Relaxed structures from a DFT study of an adlayer of CHC on Si-terminated TiSi(210) (axes b < c < a)

They can include metastable forms and reference structures, such as a clean host or a free molecule. Learned potentials proposed many of the starting structures, and made any amorphous part.

A slab (C6H3Si32Ti32), relaxed in rev-vdW-DF2 with the first 36 atoms held:
73
Lattice="10.9641 0 0 -4.5495 8.8918 0 0 0 27.5" pbc="T T F"
Si -0.157 1.901 6
Si 4.657 3.206 6
Si -2.432 6.347 6
Si 2.382 7.652 6
Ti 2.087 3.151 6.142
Ti 6.984 4.295 6.142
Ti -0.188 7.597 6.142
Ti 4.709 8.741 6.142
Ti 1.447 0.019 6.636
Ti 6.344 1.162 6.636
Ti -0.828 4.465 6.636
Ti 4.069 5.608 6.636
Si 3.774 1.107 6.778
Si 8.588 2.413 6.778
Si 1.499 5.553 6.778
Si 6.313 6.859 6.778
Si 8.401 0.67 8.426
Si 2.251 1.975 8.426
Si 6.126 5.116 8.426
Si -0.024 6.421 8.426
Ti -0.319 1.92 8.568
Ti 4.578 3.064 8.568
Ti -2.594 6.366 8.568
Ti 2.303 7.51 8.568
Ti 7.73 3.234 9.062
Ti 1.663 4.377 9.062
Ti 5.455 7.68 9.062
Ti -0.612 8.823 9.062
Si 6.182 1.181 9.204
Si -0.907 4.322 9.204
Si 3.907 5.627 9.204
Si -3.182 8.768 9.204
Si -0.155 0.744 10.852
Si 3.72 3.885 10.852
Si -2.43 5.19 10.852
Si 1.445 8.331 10.852
Ti 2.178 1.82 11.026
Ti -0.104 6.272 11.018
Ti 8.236 0.701 11.079
Ti 5.953 5.149 11.083
Ti 5.29 1.971 11.513
Ti -0.761 3.142 11.498
Ti 3.027 6.445 11.489
Ti -3.031 7.574 11.502
Si 7.604 3.135 11.634
Si 1.507 4.354 11.597
Si 5.335 7.582 11.631
Si -0.778 8.775 11.617
Ti 1.301 8.318 13.335
Ti -0.245 0.663 13.377
Si 1.284 2.751 13.378
Ti 3.554 3.9 13.43
Si 6.146 3.957 13.448
Ti -2.512 5.13 13.377
Si -0.95 7.183 13.44
Si 3.845 8.385 13.462
Ti 2.996 0.908 13.808
Ti 7.912 1.929 13.818
Ti 0.699 5.306 13.75
Ti 5.59 6.371 13.812
Si 5.393 1.797 14.21
Si 2.964 6.319 14.213
Si -0.88 3.36 14.3
Si -3.163 7.791 14.291
C 9.723 1.749 14.972
C 3.713 2.698 15.034
C 7.419 6.193 14.974
C 9.108 0.526 15.058
C 6.825 4.963 15.056
C 3.989 1.515 15.636
H 6.687 4.343 15.95
H 4.429 8.795 15.951
H 4.243 1.229 16.66

A slab (C8H4Si32Ti32), relaxed in rev-vdW-DF2 with the first 36 atoms held:
76
Lattice="10.9641 0 0 -4.5495 8.8918 0 0 0 27.5" pbc="T T F"
Si -0.157 1.901 6
Si 4.657 3.206 6
Si -2.432 6.347 6
Si 2.382 7.652 6
Ti 2.087 3.151 6.142
Ti 6.984 4.295 6.142
Ti -0.188 7.597 6.142
Ti 4.709 8.741 6.142
Ti 1.447 0.019 6.636
Ti 6.344 1.162 6.636
Ti -0.828 4.465 6.636
Ti 4.069 5.608 6.636
Si 3.774 1.107 6.778
Si 8.588 2.413 6.778
Si 1.499 5.553 6.778
Si 6.313 6.859 6.778
Si 8.401 0.67 8.426
Si 2.251 1.975 8.426
Si 6.126 5.116 8.426
Si -0.024 6.421 8.426
Ti -0.319 1.92 8.568
Ti 4.578 3.064 8.568
Ti -2.594 6.366 8.568
Ti 2.303 7.51 8.568
Ti 7.73 3.234 9.062
Ti 1.663 4.377 9.062
Ti 5.455 7.68 9.062
Ti -0.612 8.823 9.062
Si 6.182 1.181 9.204
Si -0.907 4.322 9.204
Si 3.907 5.627 9.204
Si -3.182 8.768 9.204
Si -0.155 0.744 10.852
Si 3.72 3.885 10.852
Si -2.43 5.19 10.852
Si 1.445 8.331 10.852
Ti 8.236 0.691 11.06
Ti 2.175 1.824 11.059
Ti 5.961 5.136 11.061
Ti -0.1 6.27 11.059
Ti 5.303 1.99 11.495
Ti -0.763 3.138 11.488
Ti 3.027 6.435 11.496
Ti -3.038 7.583 11.487
Si 7.612 3.117 11.616
Si 1.503 4.345 11.618
Si 5.338 7.563 11.617
Si -0.772 8.791 11.618
Ti -0.255 0.628 13.378
Si 1.285 2.691 13.381
Ti 3.571 3.864 13.38
Si 6.146 3.908 13.382
Ti -2.53 5.074 13.379
Si -0.99 7.137 13.381
Ti 1.297 8.31 13.381
Si 3.872 8.354 13.382
Ti 2.916 0.822 13.805
Ti 7.858 1.874 13.801
Ti 0.642 5.269 13.805
Ti 5.583 6.32 13.801
Si 5.329 1.778 14.282
Si -0.918 3.273 14.28
Si 3.055 6.224 14.282
Si -3.192 7.719 14.279
C 9.048 0.443 15.032
C 9.666 1.667 14.962
C 3.805 2.41 14.965
C 2.451 2.622 15.038
C 6.772 4.89 15.034
C 7.393 6.113 14.963
C 1.53 6.856 14.965
C 0.175 7.067 15.037
H 1.86 2.886 15.922
H 6.638 4.26 15.92
H -0.415 7.331 15.922
H 4.364 8.705 15.92

A slab (C8H4Si32Ti32), relaxed in rev-vdW-DF2 with the first 36 atoms held:
76
Lattice="10.9641 0 0 -4.5495 8.8918 0 0 0 27.5" pbc="T T F"
Si -0.157 1.901 6
Si 4.657 3.206 6
Si -2.432 6.347 6
Si 2.382 7.652 6
Ti 2.087 3.151 6.142
Ti 6.984 4.295 6.142
Ti -0.188 7.597 6.142
Ti 4.709 8.741 6.142
Ti 1.447 0.019 6.636
Ti 6.344 1.162 6.636
Ti -0.828 4.465 6.636
Ti 4.069 5.608 6.636
Si 3.774 1.107 6.778
Si 8.588 2.413 6.778
Si 1.499 5.553 6.778
Si 6.313 6.859 6.778
Si 8.401 0.67 8.426
Si 2.251 1.975 8.426
Si 6.126 5.116 8.426
Si -0.024 6.421 8.426
Ti -0.319 1.92 8.568
Ti 4.578 3.064 8.568
Ti -2.594 6.366 8.568
Ti 2.303 7.51 8.568
Ti 7.73 3.234 9.062
Ti 1.663 4.377 9.062
Ti 5.455 7.68 9.062
Ti -0.612 8.823 9.062
Si 6.182 1.181 9.204
Si -0.907 4.322 9.204
Si 3.907 5.627 9.204
Si -3.182 8.768 9.204
Si -0.155 0.744 10.852
Si 3.72 3.885 10.852
Si -2.43 5.19 10.852
Si 1.445 8.331 10.852
Ti 5.949 5.143 11.025
Ti 8.238 0.697 11.063
Ti 2.181 1.824 11.061
Ti -0.107 6.271 11.075
Ti 5.309 1.994 11.51
Ti -0.755 3.135 11.482
Ti 3.019 6.442 11.492
Ti -3.046 7.561 11.52
Si 7.629 3.125 11.623
Si 1.502 4.35 11.619
Si 5.334 7.558 11.618
Si -0.767 8.789 11.626
Ti -0.234 0.621 13.391
Si 1.293 2.688 13.374
Ti 3.566 3.87 13.372
Si 6.133 3.912 13.351
Ti -2.466 5.112 13.352
Si -0.943 7.148 13.427
Ti 1.321 8.318 13.383
Si 3.891 8.382 13.371
Ti 2.93 0.837 13.806
Ti 7.863 1.902 13.821
Ti 0.701 5.283 13.833
Ti 5.652 6.348 13.834
Si -3.153 7.669 14.217
Si 5.343 1.778 14.317
Si -0.874 3.277 14.283
Si 3.105 6.239 14.283
C 6.871 4.884 14.685
C 9.049 0.462 15.039
C 9.688 1.676 14.966
C 3.811 2.435 14.95
C 2.452 2.635 15.025
C 1.6 6.88 14.992
C 0.249 7.084 15.072
C 7.483 6.032 15.208
H 1.864 2.896 15.913
H 4.348 8.724 15.922
H -0.335 7.36 15.958
H 7.765 6.102 16.267

A slab (C8H4Si32Ti32), relaxed in rev-vdW-DF2 with the first 36 atoms held:
76
Lattice="10.9641 0 0 -4.5495 8.8918 0 0 0 27.5" pbc="T T F"
Si -0.157 1.901 6
Si 4.657 3.206 6
Si -2.432 6.347 6
Si 2.382 7.652 6
Ti 2.087 3.151 6.142
Ti 6.984 4.295 6.142
Ti -0.188 7.597 6.142
Ti 4.709 8.741 6.142
Ti 1.447 0.019 6.636
Ti 6.344 1.162 6.636
Ti -0.828 4.465 6.636
Ti 4.069 5.608 6.636
Si 3.774 1.107 6.778
Si 8.588 2.413 6.778
Si 1.499 5.553 6.778
Si 6.313 6.859 6.778
Si 8.401 0.67 8.426
Si 2.251 1.975 8.426
Si 6.126 5.116 8.426
Si -0.024 6.421 8.426
Ti -0.319 1.92 8.568
Ti 4.578 3.064 8.568
Ti -2.594 6.366 8.568
Ti 2.303 7.51 8.568
Ti 7.73 3.234 9.062
Ti 1.663 4.377 9.062
Ti 5.455 7.68 9.062
Ti -0.612 8.823 9.062
Si 6.182 1.181 9.204
Si -0.907 4.322 9.204
Si 3.907 5.627 9.204
Si -3.182 8.768 9.204
Si -0.155 0.744 10.852
Si 3.72 3.885 10.852
Si -2.43 5.19 10.852
Si 1.445 8.331 10.852
Ti 2.161 1.831 11.011
Ti 5.961 5.121 11.016
Ti 8.231 0.672 11.074
Ti -0.116 6.269 11.053
Ti -0.739 3.139 11.529
Ti 3.029 6.427 11.48
Ti -3.019 7.598 11.481
Ti 5.323 2.04 11.572
Si 7.662 3.089 11.648
Si 1.503 4.351 11.61
Si 5.361 7.537 11.611
Si -0.757 8.843 11.594
Ti 3.56 3.998 13.347
Ti -0.208 0.603 13.378
Si 1.366 2.698 13.425
Si 6.267 4.012 13.369
Ti -2.418 5.126 13.441
Si -0.971 7.171 13.371
Si 3.847 8.303 13.365
Ti 1.25 8.401 13.376
Ti 0.691 5.301 13.787
Ti 3.079 0.759 13.857
Ti 7.728 1.756 13.907
Ti 5.55 6.345 13.851
Si -0.888 3.119 14.219
Si 2.934 6.32 14.214
Si -3.187 7.635 14.152
Si 5.107 2.283 14.571
C 9.125 0.309 14.967
C 4.702 0.485 14.96
C 9.595 1.598 14.96
C 4.886 4.893 14.994
C -1.022 4.669 15.052
C -0.923 6.029 15.057
C 6.105 0.769 15.192
C 4.456 3.709 15.557
H -1.077 6.701 15.91
H 4.407 8.592 15.866
H 6.59 0.582 16.162
H 3.794 3.626 16.425

A slab (C10H5Si32Ti32), relaxed in rev-vdW-DF2 with the first 36 atoms held:
79
Lattice="10.9641 0 0 -4.5495 8.8918 0 0 0 27.5" pbc="T T F"
Si -0.157 1.901 6
Si 4.657 3.206 6
Si -2.432 6.347 6
Si 2.382 7.652 6
Ti 2.087 3.151 6.142
Ti 6.984 4.295 6.142
Ti -0.188 7.597 6.142
Ti 4.709 8.741 6.142
Ti 1.447 0.019 6.636
Ti 6.344 1.162 6.636
Ti -0.828 4.465 6.636
Ti 4.069 5.608 6.636
Si 3.774 1.107 6.778
Si 8.588 2.413 6.778
Si 1.499 5.553 6.778
Si 6.313 6.859 6.778
Si 8.401 0.67 8.426
Si 2.251 1.975 8.426
Si 6.126 5.116 8.426
Si -0.024 6.421 8.426
Ti -0.319 1.92 8.568
Ti 4.578 3.064 8.568
Ti -2.594 6.366 8.568
Ti 2.303 7.51 8.568
Ti 7.73 3.234 9.062
Ti 1.663 4.377 9.062
Ti 5.455 7.68 9.062
Ti -0.612 8.823 9.062
Si 6.182 1.181 9.204
Si -0.907 4.322 9.204
Si 3.907 5.627 9.204
Si -3.182 8.768 9.204
Si -0.155 0.744 10.852
Si 3.72 3.885 10.852
Si -2.43 5.19 10.852
Si 1.445 8.331 10.852
Ti 5.958 5.125 11.018
Ti -0.103 6.263 11.035
Ti 8.227 0.666 11.066
Ti 2.156 1.83 11.075
Ti 5.313 2.024 11.538
Ti -0.744 3.142 11.526
Ti 3.031 6.431 11.483
Ti -3.008 7.601 11.481
Si 7.65 3.083 11.63
Si 1.505 4.354 11.594
Si 5.368 7.549 11.617
Si -0.75 8.836 11.579
Ti 3.575 4.026 13.341
Si -0.92 7.14 13.312
Ti -0.146 0.63 13.441
Si 6.259 3.984 13.361
Ti -2.411 5.105 13.449
Si 3.877 8.319 13.383
Ti 1.282 8.399 13.375
Si 1.4 2.712 13.498
Ti 0.711 5.263 13.796
Ti 5.487 6.29 13.817
Ti 3.079 0.732 13.853
Ti 7.699 1.767 13.891
Si -0.923 3.142 14.207
Si 2.917 6.331 14.228
Si -3.212 7.428 14.161
Si 5.067 2.311 14.622
C 4.732 0.495 14.918
C 9.118 0.352 14.988
C 9.522 1.656 14.998
C 4.836 4.912 15.033
C -0.931 6.054 15.03
C 1.359 0.031 15.089
C -1.011 4.689 15.061
C 6.131 0.807 15.17
C 1.361 1.368 15.17
C 4.399 3.734 15.596
H -1.064 6.735 15.879
H 4.41 8.624 15.883
H 1.137 2.003 16.036
H 6.591 0.601 16.15
H 3.719 3.653 16.45

A slab (C10H5Si32Ti32), relaxed in rev-vdW-DF2 with the first 36 atoms held:
79
Lattice="10.9641 0 0 -4.5495 8.8918 0 0 0 27.5" pbc="T T F"
Si -0.157 1.901 6
Si 4.657 3.206 6
Si -2.432 6.347 6
Si 2.382 7.652 6
Ti 2.087 3.151 6.142
Ti 6.984 4.295 6.142
Ti -0.188 7.597 6.142
Ti 4.709 8.741 6.142
Ti 1.447 0.019 6.636
Ti 6.344 1.162 6.636
Ti -0.828 4.465 6.636
Ti 4.069 5.608 6.636
Si 3.774 1.107 6.778
Si 8.588 2.413 6.778
Si 1.499 5.553 6.778
Si 6.313 6.859 6.778
Si 8.401 0.67 8.426
Si 2.251 1.975 8.426
Si 6.126 5.116 8.426
Si -0.024 6.421 8.426
Ti -0.319 1.92 8.568
Ti 4.578 3.064 8.568
Ti -2.594 6.366 8.568
Ti 2.303 7.51 8.568
Ti 7.73 3.234 9.062
Ti 1.663 4.377 9.062
Ti 5.455 7.68 9.062
Ti -0.612 8.823 9.062
Si 6.182 1.181 9.204
Si -0.907 4.322 9.204
Si 3.907 5.627 9.204
Si -3.182 8.768 9.204
Si -0.155 0.744 10.852
Si 3.72 3.885 10.852
Si -2.43 5.19 10.852
Si 1.445 8.331 10.852
Ti 2.178 1.841 11.014
Ti 5.967 5.143 11.005
Ti -0.101 6.278 11.04
Ti 8.219 0.67 11.085
Ti 5.321 2.011 11.447
Ti -0.742 3.136 11.497
Ti 3.033 6.418 11.534
Ti -3.03 7.599 11.504
Si 7.665 3.076 11.638
Si 1.492 4.345 11.606
Si 5.358 7.55 11.643
Si -0.76 8.833 11.617
Si 6.161 3.896 13.23
Ti 3.547 4.023 13.317
Si -1.013 7.159 13.343
Ti -0.237 0.703 13.378
Si 1.328 2.748 13.448
Ti -2.567 5.107 13.402
Si 3.884 8.363 13.391
Ti 1.22 8.433 13.479
Ti 3.118 0.887 13.84
Ti 0.633 5.294 13.772
Ti 7.722 1.817 13.921
Ti 5.631 6.309 13.89
Si -0.942 3.304 14.252
Si 3.023 6.279 14.278
Si -3.134 7.901 14.296
Si 5.044 2.557 14.791
C 9.593 1.722 14.925
C 9.164 0.413 14.999
C 4.719 0.734 14.95
C 1.517 6.843 15.044
C 4.405 5.165 15.053
C 7.521 6.348 15.115
C 0.166 6.899 15.11
C 6.119 0.983 15.218
C 7.256 5.064 15.263
C 4.203 3.935 15.69
H -0.47 7.263 15.924
H 4.495 8.71 15.915
H 6.901 4.459 16.098
H 6.531 0.765 16.22
H 3.426 3.76 16.446

A slab (C10H5Si32Ti32), relaxed in rev-vdW-DF2 with the first 36 atoms held:
79
Lattice="10.9641 0 0 -4.5495 8.8918 0 0 0 27.5" pbc="T T F"
Si -0.157 1.901 6
Si 4.657 3.206 6
Si -2.432 6.347 6
Si 2.382 7.652 6
Ti 2.087 3.151 6.142
Ti 6.984 4.295 6.142
Ti -0.188 7.597 6.142
Ti 4.709 8.741 6.142
Ti 1.447 0.019 6.636
Ti 6.344 1.162 6.636
Ti -0.828 4.465 6.636
Ti 4.069 5.608 6.636
Si 3.774 1.107 6.778
Si 8.588 2.413 6.778
Si 1.499 5.553 6.778
Si 6.313 6.859 6.778
Si 8.401 0.67 8.426
Si 2.251 1.975 8.426
Si 6.126 5.116 8.426
Si -0.024 6.421 8.426
Ti -0.319 1.92 8.568
Ti 4.578 3.064 8.568
Ti -2.594 6.366 8.568
Ti 2.303 7.51 8.568
Ti 7.73 3.234 9.062
Ti 1.663 4.377 9.062
Ti 5.455 7.68 9.062
Ti -0.612 8.823 9.062
Si 6.182 1.181 9.204
Si -0.907 4.322 9.204
Si 3.907 5.627 9.204
Si -3.182 8.768 9.204
Si -0.155 0.744 10.852
Si 3.72 3.885 10.852
Si -2.43 5.19 10.852
Si 1.445 8.331 10.852
Ti 5.959 5.125 10.999
Ti -0.089 6.267 11.033
Ti 8.22 0.671 11.064
Ti 2.177 1.826 11.081
Ti 5.305 2.013 11.498
Ti -0.744 3.143 11.495
Ti 3.035 6.425 11.512
Ti -3.018 7.586 11.476
Si 7.641 3.085 11.627
Si 1.502 4.341 11.604
Si 5.367 7.555 11.612
Si -0.751 8.8 11.632
Ti 3.586 4.01 13.298
Si 6.23 3.97 13.32
Ti -2.486 5.077 13.332
Si -0.953 7.069 13.367
Si 3.906 8.373 13.377
Ti -0.111 0.648 13.461
Si 1.392 2.736 13.53
Ti 1.254 8.369 13.467
Ti 0.695 5.243 13.819
Ti 5.537 6.32 13.796
Ti 3.074 0.798 13.87
Ti 7.719 1.821 13.894
Si -0.94 3.283 14.232
Si 3.069 6.256 14.246
Si -3.157 7.385 14.277
Si 5.03 2.495 14.735
C 4.748 0.672 14.893
C 9.579 1.717 14.934
C 9.115 0.429 15.002
C 1.375 0.043 15.114
C 4.622 5.103 15.051
C 1.607 6.816 15.076
C 0.257 6.869 15.141
C 6.139 0.956 15.169
C 1.404 1.376 15.21
C 4.263 3.902 15.653
H 4.444 8.717 15.912
H -0.378 7.222 15.96
H 1.138 2.012 16.061
H 6.546 0.746 16.174
H 3.522 3.796 16.454

A slab (C10H5Si32Ti32), relaxed in rev-vdW-DF2 with the first 36 atoms held:
79
Lattice="10.9641 0 0 -4.5495 8.8918 0 0 0 27.5" pbc="T T F"
Si -0.157 1.901 6
Si 4.657 3.206 6
Si -2.432 6.347 6
Si 2.382 7.652 6
Ti 2.087 3.151 6.142
Ti 6.984 4.295 6.142
Ti -0.188 7.597 6.142
Ti 4.709 8.741 6.142
Ti 1.447 0.019 6.636
Ti 6.344 1.162 6.636
Ti -0.828 4.465 6.636
Ti 4.069 5.608 6.636
Si 3.774 1.107 6.778
Si 8.588 2.413 6.778
Si 1.499 5.553 6.778
Si 6.313 6.859 6.778
Si 8.401 0.67 8.426
Si 2.251 1.975 8.426
Si 6.126 5.116 8.426
Si -0.024 6.421 8.426
Ti -0.319 1.92 8.568
Ti 4.578 3.064 8.568
Ti -2.594 6.366 8.568
Ti 2.303 7.51 8.568
Ti 7.73 3.234 9.062
Ti 1.663 4.377 9.062
Ti 5.455 7.68 9.062
Ti -0.612 8.823 9.062
Si 6.182 1.181 9.204
Si -0.907 4.322 9.204
Si 3.907 5.627 9.204
Si -3.182 8.768 9.204
Si -0.155 0.744 10.852
Si 3.72 3.885 10.852
Si -2.43 5.19 10.852
Si 1.445 8.331 10.852
Ti 2.17 1.83 11.049
Ti -0.1 6.271 11.039
Ti 8.236 0.683 11.065
Ti 5.955 5.121 11.067
Ti 5.307 1.986 11.491
Ti -0.77 3.14 11.487
Ti 3.04 6.436 11.531
Ti -3.022 7.594 11.482
Si 7.612 3.107 11.612
Si 1.5 4.35 11.628
Si 5.362 7.546 11.639
Si -0.769 8.815 11.587
Ti -2.474 5.049 13.339
Si -1.023 7.151 13.295
Ti -0.248 0.634 13.38
Si 1.285 2.712 13.402
Si 6.159 3.903 13.385
Ti 1.266 8.355 13.37
Si 3.871 8.389 13.372
Ti 3.563 3.915 13.488
Ti 2.91 0.807 13.77
Ti 7.857 1.89 13.807
Ti 0.562 5.282 13.804
Ti 5.603 6.304 13.912
Si 2.87 6.352 14.189
Si 5.337 1.784 14.309
Si -0.904 3.272 14.292
Si -3.189 7.735 14.265
C 7.487 6.099 14.914
C 9.07 0.445 15.019
C 9.67 1.675 14.963
C 3.803 2.3 15.049
C 6.967 4.83 14.987
C 1.373 6.887 14.963
C 0.019 7.149 14.958
C 2.46 2.454 15.113
C 4.009 5.074 15.062
C 4.335 6.211 15.676
H -0.588 7.387 15.84
H 6.792 4.246 15.9
H 4.371 8.72 15.907
H 1.84 2.763 15.961
H 4.178 6.646 16.665

A slab (C12H6Si32Ti32), relaxed in rev-vdW-DF2 with the first 36 atoms held:
82
Lattice="10.9641 0 0 -4.5495 8.8918 0 0 0 27.5" pbc="T T F"
Si -0.157 1.901 6
Si 4.657 3.206 6
Si -2.432 6.347 6
Si 2.382 7.652 6
Ti 2.087 3.151 6.142
Ti 6.984 4.295 6.142
Ti -0.188 7.597 6.142
Ti 4.709 8.741 6.142
Ti 1.447 0.019 6.636
Ti 6.344 1.162 6.636
Ti -0.828 4.465 6.636
Ti 4.069 5.608 6.636
Si 3.774 1.107 6.778
Si 8.588 2.413 6.778
Si 1.499 5.553 6.778
Si 6.313 6.859 6.778
Si 8.401 0.67 8.426
Si 2.251 1.975 8.426
Si 6.126 5.116 8.426
Si -0.024 6.421 8.426
Ti -0.319 1.92 8.568
Ti 4.578 3.064 8.568
Ti -2.594 6.366 8.568
Ti 2.303 7.51 8.568
Ti 7.73 3.234 9.062
Ti 1.663 4.377 9.062
Ti 5.455 7.68 9.062
Ti -0.612 8.823 9.062
Si 6.182 1.181 9.204
Si -0.907 4.322 9.204
Si 3.907 5.627 9.204
Si -3.182 8.768 9.204
Si -0.155 0.744 10.852
Si 3.72 3.885 10.852
Si -2.43 5.19 10.852
Si 1.445 8.331 10.852
Ti 5.959 5.128 11.024
Ti -0.105 6.278 11.015
Ti 8.225 0.654 11.082
Ti 2.161 1.847 11.074
Ti 5.315 2.006 11.465
Ti -0.755 3.143 11.494
Ti 3.033 6.427 11.532
Ti -3.021 7.593 11.506
Si 7.652 3.064 11.626
Si 1.485 4.36 11.578
Si -0.758 8.838 11.604
Si 5.374 7.542 11.666
Si 6.166 3.908 13.272
Ti 3.537 4.07 13.283
Ti -2.462 5.044 13.325
Si -0.981 7.13 13.284
Si 3.912 8.367 13.422
Ti -0.122 0.691 13.489
Si 1.373 2.779 13.502
Ti 1.236 8.436 13.481
Ti 3.08 0.867 13.842
Ti 0.615 5.27 13.762
Ti 7.724 1.812 13.896
Ti 5.567 6.215 13.933
Si -3.15 7.585 14.21
Si -0.919 3.284 14.252
Si 2.952 6.314 14.295
Si 4.913 2.562 14.777
C 4.736 0.736 14.889
C 6.982 4.727 14.928
C 7.448 6.02 14.923
C 9.127 0.443 15.029
C 9.543 1.748 14.959
C 1.434 6.844 15.045
C 1.361 0.188 15.13
C 4.251 5.186 15.082
C 0.08 6.927 15.059
C 6.119 1.054 15.175
C 1.432 1.529 15.15
C 4.04 3.934 15.666
H 6.812 4.143 15.841
H -0.567 7.258 15.88
H 4.465 8.735 15.943
H 1.197 2.178 16.006
H 6.505 0.868 16.195
H 3.226 3.722 16.37

A slab (C12H6Si32Ti32), relaxed in rev-vdW-DF2 with the first 36 atoms held:
82
Lattice="10.9641 0 0 -4.5495 8.8918 0 0 0 27.5" pbc="T T F"
Si -0.157 1.901 6
Si 4.657 3.206 6
Si -2.432 6.347 6
Si 2.382 7.652 6
Ti 2.087 3.151 6.142
Ti 6.984 4.295 6.142
Ti -0.188 7.597 6.142
Ti 4.709 8.741 6.142
Ti 1.447 0.019 6.636
Ti 6.344 1.162 6.636
Ti -0.828 4.465 6.636
Ti 4.069 5.608 6.636
Si 3.774 1.107 6.778
Si 8.588 2.413 6.778
Si 1.499 5.553 6.778
Si 6.313 6.859 6.778
Si 8.401 0.67 8.426
Si 2.251 1.975 8.426
Si 6.126 5.116 8.426
Si -0.024 6.421 8.426
Ti -0.319 1.92 8.568
Ti 4.578 3.064 8.568
Ti -2.594 6.366 8.568
Ti 2.303 7.51 8.568
Ti 7.73 3.234 9.062
Ti 1.663 4.377 9.062
Ti 5.455 7.68 9.062
Ti -0.612 8.823 9.062
Si 6.182 1.181 9.204
Si -0.907 4.322 9.204
Si 3.907 5.627 9.204
Si -3.182 8.768 9.204
Si -0.155 0.744 10.852
Si 3.72 3.885 10.852
Si -2.43 5.19 10.852
Si 1.445 8.331 10.852
Ti 5.953 5.129 11.03
Ti -0.123 6.286 11.03
Ti 8.228 0.655 11.085
Ti 2.154 1.845 11.064
Ti 5.322 2.01 11.481
Ti -0.749 3.15 11.531
Si 1.489 4.373 11.55
Ti 3.041 6.427 11.507
Ti -3.015 7.598 11.512
Si 7.663 3.071 11.636
Si 5.38 7.548 11.648
Si -0.761 8.851 11.583
Si 6.206 3.925 13.294
Ti 3.534 4.067 13.276
Si -0.934 7.195 13.342
Si 1.376 2.774 13.439
Ti -2.386 5.102 13.429
Si 3.893 8.325 13.4
Ti 1.271 8.469 13.427
Ti -0.137 0.68 13.477
Ti 0.675 5.312 13.71
Ti 3.099 0.847 13.835
Ti 7.705 1.761 13.906
Ti 5.499 6.21 13.882
Si -0.927 3.137 14.216
Si -3.17 7.608 14.196
Si 2.857 6.364 14.318
Si 4.944 2.499 14.747
C 4.748 0.65 14.904
C 9.137 0.341 15
C 9.478 1.668 15.016
C 6.904 4.812 14.959
C 7.317 6.107 14.977
C 1.343 0.22 15.1
C 1.413 1.564 15.102
C -0.876 4.661 15.104
C 4.176 5.169 15.056
C -0.821 6.008 15.079
C 6.128 0.989 15.192
C 4.041 3.897 15.621
H 6.727 4.213 15.862
H -1.051 6.706 15.895
H 4.453 8.614 15.899
H 1.201 2.215 15.963
H 6.537 0.816 16.203
H 3.228 3.626 16.307

A slab (C14H7Si32Ti32), relaxed in rev-vdW-DF2 with the first 36 atoms held:
85
Lattice="10.9641 0 0 -4.5495 8.8918 0 0 0 27.5" pbc="T T F"
Si -0.157 1.901 6
Si 4.657 3.206 6
Si -2.432 6.347 6
Si 2.382 7.652 6
Ti 2.087 3.151 6.142
Ti 6.984 4.295 6.142
Ti -0.188 7.597 6.142
Ti 4.709 8.741 6.142
Ti 1.447 0.019 6.636
Ti 6.344 1.162 6.636
Ti -0.828 4.465 6.636
Ti 4.069 5.608 6.636
Si 3.774 1.107 6.778
Si 8.588 2.413 6.778
Si 1.499 5.553 6.778
Si 6.313 6.859 6.778
Si 8.401 0.67 8.426
Si 2.251 1.975 8.426
Si 6.126 5.116 8.426
Si -0.024 6.421 8.426
Ti -0.319 1.92 8.568
Ti 4.578 3.064 8.568
Ti -2.594 6.366 8.568
Ti 2.303 7.51 8.568
Ti 7.73 3.234 9.062
Ti 1.663 4.377 9.062
Ti 5.455 7.68 9.062
Ti -0.612 8.823 9.062
Si 6.182 1.181 9.204
Si -0.907 4.322 9.204
Si 3.907 5.627 9.204
Si -3.182 8.768 9.204
Si -0.155 0.744 10.852
Si 3.72 3.885 10.852
Si -2.43 5.19 10.852
Si 1.445 8.331 10.852
Ti 8.255 0.673 11.009
Ti 2.163 1.828 11.008
Ti 5.943 5.096 11.031
Ti -0.078 6.266 11.005
Ti 5.279 1.976 11.474
Ti -0.751 3.147 11.482
Si 7.615 3.08 11.597
Si 1.514 4.365 11.624
Ti 3.033 6.481 11.594
Si 5.376 7.513 11.601
Ti -3.038 7.588 11.554
Si -0.782 8.797 11.572
Si -1.091 7.039 13.235
Ti -0.142 0.558 13.344
Si 1.25 2.63 13.319
Si 3.928 8.475 13.332
Ti 3.486 3.837 13.436
Si 6.166 3.918 13.379
Ti -2.418 4.954 13.404
Ti 1.114 8.329 13.489
Ti 2.914 0.776 13.758
Ti 7.771 1.875 13.805
Ti 5.357 6.258 13.839
Ti 0.75 5.135 13.93
Si 5.329 1.856 14.164
Si -0.931 2.881 14.346
Si 2.765 6.676 14.471
C 7.374 6.242 14.63
C 5.307 8.084 14.702
C -0.482 8.088 14.755
C 6.815 5.001 14.913
C 7.233 0.396 15
C -1.173 4.762 14.983
C 2.384 4.927 14.987
C 3.923 2.381 15.095
Si -3.234 7.96 15.116
C 2.609 2.299 15.242
C 3.761 5.217 15.205
C 2.278 8.106 15.56
C 6.127 8.752 15.603
C -1.494 8.352 15.677
C -0.277 4.155 15.753
H 6.705 4.491 15.882
H 1.929 2.595 16.042
H 4.271 5.101 16.173
H 10.39 0.643 16.313
H 1.734 8.008 16.506
H -1.266 8.847 16.633
H 0.079 4.074 16.774
